Relaxed surfaces of SiTe31Cd15HfZn16 (Cm)

Miller indices refer to the conventional cell with roughly a = 17.8 Å, b = 17.8 Å, c = 12.7 Å, beta = 90.0°. A slab's termination, or an adsorbate's site, needn't be the most stable one. Unless it was free, the lattice is the bulk crystal's, which may come from another functional.

A (010) slab (30 Cd, 2 Hf, 2 Si, 62 Te and 32 Zn atoms), relaxed in r2SCAN with the first 64 atoms held:
128
Lattice="12.7712 0 0 0.0103 17.8782 0 0 0 30.7108" pbc="T T F"
Te 1.724 0.012 11.988
Cd 6.377 2.24 11.988
Cd 0.01 2.253 11.988
Te 1.702 4.477 11.988
Te 8.11 4.479 11.988
Cd 6.294 6.635 11.988
Cd 0.233 6.994 11.988
Si 1.763 8.972 11.988
Te 8.064 8.979 11.988
Cd 0.2 10.898 11.988
Hf 6.408 11.196 11.988
Te 1.675 13.403 11.988
Te 8.104 13.384 11.988
Cd 0.017 15.66 11.988
Cd 6.343 15.697 11.988
Te 8.123 17.871 11.988
Zn 2.925 8.732 13.978
Te 11.067 6.701 14.147
Te 4.707 11.205 14.124
Zn 3.163 0.006 14.228
Zn 9.589 0.007 14.215
Te 4.665 2.217 14.242
Te 11.049 2.235 14.22
Zn 3.186 4.444 14.188
Zn 9.608 4.487 14.199
Te 4.648 6.668 14.242
Te 11.075 11.176 14.158
Zn 3.141 13.505 14.171
Te 11.048 15.639 14.216
Te 4.668 15.667 14.227
Zn 9.671 8.941 14.309
Zn 9.654 13.38 14.309
Cd 6.422 2.244 16.44
Te 1.728 4.45 16.449
Te 8.121 4.476 16.418
Cd 6.39 6.691 16.424
Cd 12.77 6.71 16.402
Te 1.748 8.928 16.414
Te 8.106 8.929 16.447
Cd 0.005 11.141 16.408
Cd 6.427 11.183 16.437
Te 1.733 13.389 16.428
Te 8.111 17.868 16.43
Cd 0 2.202 16.469
Te 8.127 13.415 16.459
Cd 6.395 15.63 16.453
Cd 12.775 15.649 16.475
Te 1.754 17.867 16.463
Zn 9.665 0.002 18.569
Zn 9.649 4.441 18.568
Zn 3.168 8.945 18.649
Te 4.67 11.156 18.635
Te 4.653 15.607 18.635
Te 11.07 2.237 18.719
Zn 3.136 4.565 18.706
Te 4.663 6.728 18.65
Te 11.043 6.7 18.661
Zn 9.594 8.946 18.662
Te 11.054 11.174 18.657
Zn 3.191 13.383 18.689
Zn 9.613 13.426 18.678
Te 11.072 15.64 18.73
Te 4.702 2.266 18.753
Zn 2.93 17.671 18.9
Te 8.224 8.914 7.326
Te 8.252 13.432 7.309
Te 8.271 0.01 7.369
Te 1.855 4.473 7.428
Te 8.288 4.455 7.352
Te 1.939 8.906 7.42
Te 1.864 17.867 7.402
Te 1.922 13.352 7.464
Cd 0.421 2.238 8.11
Cd 6.823 2.247 8.078
Cd 6.813 6.655 8.079
Cd 6.922 11.181 8.142
Cd 0.475 15.605 8.121
Cd 6.834 15.667 8.065
Cd 0.419 6.72 8.155
Cd 0.477 11.095 8.175
Zn 9.632 8.93 9.522
Zn 9.615 13.385 9.536
Zn 3.128 0.024 9.696
Zn 9.517 0.01 9.677
Zn 3.14 4.463 9.73
Zn 9.517 4.49 9.672
Te 4.627 6.686 9.737
Te 4.649 15.672 9.748
Te 4.638 2.228 9.762
Te 10.997 2.236 9.782
Te 11.026 11.173 9.815
Zn 3.123 13.488 9.778
Te 11.014 15.638 9.766
Te 11.008 6.7 9.85
Zn 2.812 8.747 9.923
Te 4.701 11.18 9.864
Si 1.648 0.041 20.837
Te 8.061 4.515 20.793
Te 8.058 8.948 20.823
Te 1.661 8.953 20.83
Te 1.659 13.422 20.844
Te 8.047 13.418 20.821
Te 8.024 17.875 20.83
Hf 6.412 2.275 20.897
Te 1.641 4.481 20.868
Cd 12.694 6.716 21.001
Cd 6.241 6.794 21.005
Cd 6.301 11.184 20.987
Cd 12.697 11.205 21.005
Cd 6.198 15.563 21.001
Cd 0.121 15.931 21.045
Cd 0.115 1.995 21.128
Zn 3.179 17.126 22.34
Zn 3.691 4.684 22.419
Zn 3.604 8.966 22.54
Zn 3.611 13.288 22.541
Zn 9.997 13.427 22.546
Zn 10.048 0.002 22.586
Zn 10.037 4.466 22.577
Zn 9.998 8.966 22.557
Te 4.899 2.437 23.075
Te 11.09 6.719 23.333
Te 11.105 11.188 23.339
Te 11.098 15.634 23.323
Te 11.08 2.252 23.359
Te 4.772 6.804 23.394
Te 4.773 11.123 23.353
Te 4.781 15.453 23.425

A (010) slab (30 Cd, 2 Hf, 2 Si, 62 Te and 32 Zn atoms), relaxed in r2SCAN with the first 64 atoms held:
128
Lattice="12.7712 0 0 0.0103 17.8782 0 0 0 30.8136" pbc="T T F"
Cd 0 2.202 11.92
Cd 6.422 2.244 11.949
Te 1.728 4.45 11.941
Te 8.106 8.929 11.942
Te 8.127 13.415 11.93
Cd 6.395 15.63 11.936
Cd 12.775 15.649 11.914
Te 1.754 17.867 11.926
Te 8.121 4.476 11.971
Cd 6.39 6.691 11.965
Cd 12.77 6.71 11.988
Te 1.748 8.928 11.975
Cd 0.005 11.141 11.982
Cd 6.427 11.183 11.953
Te 1.733 13.389 11.961
Te 8.111 17.868 11.959
Te 4.665 2.217 14.147
Te 4.648 6.668 14.147
Zn 9.671 8.941 14.081
Zn 9.654 13.38 14.08
Zn 3.163 0.006 14.161
Zn 9.589 0.007 14.174
Te 11.049 2.235 14.169
Zn 3.186 4.444 14.201
Zn 9.608 4.487 14.19
Te 11.067 6.701 14.242
Te 11.075 11.176 14.231
Zn 3.141 13.505 14.218
Te 11.048 15.639 14.173
Te 4.668 15.667 14.162
Te 4.707 11.205 14.265
Zn 2.925 8.732 14.412
Te 1.724 0.012 16.402
Cd 6.377 2.24 16.402
Cd 0.01 2.253 16.402
Te 1.702 4.477 16.402
Te 8.11 4.479 16.402
Cd 6.294 6.635 16.402
Cd 0.233 6.994 16.402
Si 1.763 8.972 16.402
Te 8.064 8.979 16.402
Cd 0.2 10.898 16.402
Hf 6.408 11.196 16.402
Te 1.675 13.403 16.402
Te 8.104 13.384 16.402
Cd 0.017 15.66 16.402
Cd 6.343 15.697 16.402
Te 8.123 17.871 16.402
Zn 2.925 8.732 18.392
Te 4.707 11.205 18.538
Zn 3.163 0.006 18.642
Zn 9.589 0.007 18.629
Te 11.049 2.235 18.634
Zn 3.186 4.444 18.602
Zn 9.608 4.487 18.613
Te 11.067 6.701 18.561
Te 11.075 11.176 18.572
Zn 3.141 13.505 18.585
Te 11.048 15.639 18.63
Te 4.668 15.667 18.641
Te 4.665 2.217 18.656
Te 4.648 6.668 18.656
Zn 9.671 8.941 18.723
Zn 9.654 13.38 18.723
Si 2.154 0.067 7.047
Te 8.261 8.929 7.343
Te 8.263 13.437 7.345
Te 1.886 4.355 7.445
Te 1.909 8.952 7.364
Te 1.899 13.394 7.39
Te 8.196 4.375 7.496
Te 8.122 0.097 7.552
Cd 0.791 15.985 7.837
Cd 0.579 1.821 7.885
Cd 0.591 6.652 8.064
Cd 6.788 6.754 8.108
Cd 0.47 11.19 8.08
Cd 6.821 11.191 8.073
Cd 6.723 15.557 8.139
Hf 7.78 2.261 9.2
Zn 2.733 17.819 9.316
Te 5.016 2.275 9.508
Zn 9.527 8.979 9.649
Zn 3.168 13.435 9.647
Zn 9.578 13.453 9.637
Te 11.177 15.583 9.585
Te 10.952 2.225 9.659
Zn 3.207 4.413 9.66
Zn 9.676 4.61 9.734
Te 11.084 6.779 9.702
Zn 3.127 8.949 9.675
Te 11.02 11.183 9.74
Zn 9.685 17.686 9.725
Te 4.624 6.699 9.769
Te 4.649 11.171 9.787
Te 4.58 15.696 9.802
Te 8.059 0.002 20.806
Te 1.649 4.475 20.784
Te 8.071 4.454 20.794
Te 1.682 8.925 20.77
Te 8.052 8.901 20.811
Te 1.67 13.374 20.775
Te 8.068 13.436 20.831
Te 1.653 17.872 20.809
Cd 12.663 6.722 20.933
Cd 12.678 11.122 20.935
Cd 6.383 11.172 20.948
Cd 6.308 2.24 20.996
Cd 12.682 2.248 20.988
Cd 6.288 6.654 20.977
Cd 12.706 15.62 20.975
Cd 6.306 15.669 20.993
Zn 3.601 0.002 22.525
Zn 3.59 4.469 22.513
Zn 10.009 4.463 22.527
Zn 3.612 8.905 22.487
Zn 10.013 8.925 22.533
Zn 3.63 13.408 22.486
Zn 10.036 13.399 22.544
Zn 10.023 17.873 22.529
Te 4.744 11.16 23.226
Te 4.705 2.234 23.317
Te 11.113 2.227 23.331
Te 4.719 6.689 23.32
Te 11.128 6.694 23.309
Te 11.137 11.159 23.304
Te 4.714 15.638 23.314
Te 11.14 15.637 23.319

A (100) slab (30 Cd, 2 Hf, 2 Si, 62 Te and 32 Zn atoms), relaxed in r2SCAN with the first 64 atoms held:
128
Lattice="12.7712 0 0 0 17.8034 0 0 0 30.8087" pbc="T T F"
Cd 0.205 0 11.763
Te 11.08 2.171 12.041
Cd 0.01 4.42 12.006
Cd 6.432 4.449 12.048
Te 4.675 6.647 12.021
Te 11.059 6.669 12.039
Cd 6.388 8.902 12.044
Te 11.059 11.134 12.039
Te 4.675 11.156 12.021
Cd 0.01 13.383 12.006
Cd 6.432 13.354 12.048
Te 11.08 15.633 12.041
Hf 6.413 0 12.061
Te 4.712 2.136 12.07
Cd 0.02 8.902 12.057
Te 4.712 15.667 12.07
Te 8.109 0 14.249
Zn 9.659 2.321 14.245
Zn 3.197 6.701 14.248
Zn 3.197 11.102 14.248
Zn 9.659 15.482 14.245
Te 1.68 0 14.268
Te 1.738 4.441 14.254
Te 8.132 4.471 14.28
Zn 9.619 6.69 14.291
Te 1.712 8.902 14.282
Te 8.12 8.902 14.283
Zn 9.619 11.113 14.291
Te 8.132 13.332 14.28
Te 1.738 13.363 14.254
Zn 3.146 2.184 14.37
Zn 3.146 15.62 14.37
Cd 6.304 8.902 16.439
Cd 0.022 0 16.525
Te 4.673 2.239 16.533
Te 11.053 2.228 16.504
Cd 0.009 4.488 16.514
Cd 6.4 4.465 16.495
Te 4.658 6.647 16.472
Te 11.077 6.742 16.505
Te 11.077 11.061 16.505
Te 4.658 11.156 16.472
Cd 0.009 13.316 16.514
Cd 6.4 13.338 16.495
Te 4.673 15.564 16.533
Te 11.053 15.575 16.504
Cd 6.348 0 16.562
Cd 0.244 8.902 16.798
Zn 2.935 6.912 18.536
Zn 2.935 10.892 18.536
Te 8.128 0 18.736
Zn 3.179 2.24 18.749
Zn 9.604 2.227 18.75
Te 8.117 4.442 18.733
Te 1.759 4.475 18.732
Zn 9.681 6.581 18.745
Zn 9.681 11.223 18.745
Te 1.759 13.328 18.732
Te 8.117 13.361 18.733
Zn 3.179 15.563 18.749
Zn 9.604 15.576 18.75
Te 1.74 0 18.755
Si 1.773 8.902 18.776
Te 8.075 8.902 18.783
Te 4.548 2.282 7.2
Te 4.548 15.521 7.2
Te 4.51 6.683 7.427
Te 10.879 6.678 7.443
Te 4.51 11.121 7.427
Te 10.879 11.125 7.443
Te 10.824 2.142 7.46
Te 10.824 15.661 7.46
Cd 5.739 0 8.105
Cd 5.943 4.443 8.12
Cd 12.258 4.391 8.142
Cd 5.953 8.902 8.15
Cd 5.943 13.36 8.12
Cd 12.258 13.412 8.142
Cd 12.537 0 8.248
Cd 12.335 8.902 8.155
Zn 2.818 1.976 9.178
Zn 2.818 15.828 9.178
Zn 3.217 6.646 9.707
Zn 9.638 6.683 9.742
Zn 9.638 11.12 9.742
Zn 3.217 11.157 9.707
Si 1.757 0 9.767
Te 8.026 0 9.839
Zn 9.691 2.298 9.768
Te 1.748 4.409 9.763
Te 8.126 4.46 9.816
Te 1.762 8.902 9.827
Te 8.141 8.902 9.837
Te 8.126 13.343 9.816
Te 1.748 13.394 9.763
Zn 9.691 15.506 9.768
Te 4.752 2.246 20.913
Te 11.132 2.239 20.923
Te 4.78 6.723 20.896
Te 11.159 6.755 20.927
Cd 0.439 8.902 20.895
Te 11.159 11.049 20.927
Te 4.78 11.081 20.896
Te 4.752 15.557 20.913
Te 11.132 15.565 20.923
Cd 0.104 4.499 21.039
Hf 6.435 8.902 21.01
Cd 0.104 13.304 21.039
Cd 0.111 0 21.093
Cd 6.492 0 21.079
Cd 6.552 4.428 21.099
Cd 6.552 13.376 21.099
Zn 9.192 6.497 22.536
Zn 9.192 11.306 22.536
Zn 2.805 2.226 22.634
Zn 9.198 2.199 22.644
Zn 2.805 15.577 22.634
Zn 9.198 15.605 22.644
Zn 2.789 6.73 22.671
Zn 2.789 11.073 22.671
Te 8.046 8.902 23.221
Te 1.694 0 23.434
Te 8.05 0 23.439
Te 1.705 4.472 23.388
Te 1.705 13.331 23.388
Te 8.046 4.399 23.493
Te 1.695 8.902 23.535
Te 8.046 13.404 23.493

A (111) slab (30 Cd, 2 Hf, 2 Si, 62 Te and 32 Zn atoms), relaxed in r2SCAN with the first 64 atoms held:
128
Lattice="12.6154 0 0 0.0477 17.9476 0 0 0 31.1931" pbc="T T F"
Te 6.208 1.314 12.079
Te 12.457 1.377 12.074
Te 6.263 10.291 12.08
Te 12.615 10.274 12.119
Zn 4.684 17.099 12.14
Cd 4.663 3.669 12.152
Hf 10.956 3.655 12.187
Te 12.525 5.933 12.24
Zn 4.653 8.159 12.187
Zn 10.914 8.25 12.179
Cd 4.674 12.625 12.181
Cd 11.017 12.604 12.183
Te 12.585 14.979 12.241
Zn 10.91 17.046 12.151
Te 6.227 6.002 12.255
Te 6.262 14.957 12.261
Te 3.047 8.124 14.296
Te 9.416 17.031 14.337
Te 3.107 17.077 14.298
Cd 7.766 1.376 14.4
Cd 1.489 1.46 14.438
Zn 7.768 6.036 14.395
Te 9.436 8.066 14.364
Cd 7.873 10.413 14.408
Zn 1.568 14.893 14.403
Zn 7.846 14.868 14.4
Te 3.092 3.768 14.492
Te 9.405 3.776 14.478
Zn 1.574 5.939 14.52
Te 3.097 12.725 14.486
Te 9.436 12.754 14.52
Cd 1.315 10.432 14.716
Zn 11.294 12.475 16.477
Te 12.569 14.856 16.519
Te 6.233 5.86 16.555
Te 12.5 5.904 16.553
Cd 4.631 8.209 16.634
Zn 4.674 12.703 16.622
Te 6.289 14.832 16.571
Cd 4.681 17.161 16.65
Te 6.225 1.563 16.742
Zn 4.643 3.715 16.664
Zn 11.044 3.724 16.736
Cd 11.164 8.471 16.651
Te 6.265 10.537 16.74
Cd 11.012 17.17 16.655
Te 12.537 1.55 16.764
Si 12.528 10.539 16.783
Zn 1.487 10.494 18.483
Te 9.378 3.642 18.802
Te 3.06 3.651 18.805
Te 3.135 12.611 18.793
Cd 1.567 14.921 18.796
Zn 1.479 1.498 18.933
Zn 7.786 1.497 18.91
Cd 1.495 6.012 18.865
Cd 7.79 5.978 18.912
Te 9.389 8.278 18.945
Zn 7.775 10.357 18.926
Te 9.437 12.588 18.897
Cd 7.82 14.974 18.928
Te 3.067 8.346 18.984
Te 3.094 17.282 18.991
Te 9.41 17.292 18.972
Si 0.269 1.402 6.951
Te 12.56 5.799 7.352
Te 12.495 14.759 7.442
Te 6.362 5.731 7.484
Te 6.273 14.713 7.451
Te 0.176 10.495 7.594
Te 6.455 10.467 7.609
Te 6.519 1.486 7.666
Zn 11.902 3.281 7.899
Cd 11.653 17.466 8.013
Cd 11.469 8.161 8.204
Zn 5.171 3.599 8.343
Cd 5.16 8.109 8.258
Zn 5.106 12.573 8.32
Zn 11.446 12.6 8.298
Cd 5.151 17.105 8.281
Zn 1.532 1.384 8.905
Cd 1.533 5.841 9.605
Cd 1.444 14.928 9.716
Te 3.07 3.497 9.848
Cd 7.803 14.883 9.804
Zn 7.827 1.285 9.922
Te 9.522 3.499 9.893
Cd 7.823 5.849 9.87
Zn 1.479 10.376 9.857
Zn 7.802 10.373 9.858
Te 3.046 12.549 9.899
Te 9.378 12.516 9.901
Te 9.373 8.211 10.044
Te 9.488 17.155 9.96
Te 3.046 8.195 10.069
Te 3.038 17.253 10.064
Te 6.154 1.448 21.038
Te 12.459 1.444 21.049
Te 6.141 10.396 21.041
Te 12.349 10.445 21.005
Cd 4.513 3.776 21.244
Cd 10.831 3.783 21.243
Te 6.17 6.085 21.236
Te 12.461 6.111 21.178
Zn 4.555 8.23 21.173
Zn 10.756 8.17 21.19
Cd 4.543 12.74 21.224
Hf 10.919 12.757 21.183
Te 6.173 15.083 21.227
Te 12.492 15.058 21.187
Zn 4.603 17.261 21.189
Zn 10.857 17.318 21.182
Zn 8.25 15.167 22.715
Zn 8.197 6.018 22.833
Zn 1.867 6.062 22.788
Cd 8.25 10.319 22.773
Cd 1.874 10.505 22.804
Zn 1.979 15.02 22.802
Cd 1.897 1.545 22.895
Cd 8.206 1.533 22.875
Te 3.204 8.18 23.455
Te 9.397 12.862 23.467
Te 3.28 17.134 23.482
Te 9.651 17.154 23.519
Te 9.608 8.085 23.565
Te 3.06 12.852 23.642
Te 3.046 3.929 23.663
Te 9.395 3.887 23.678
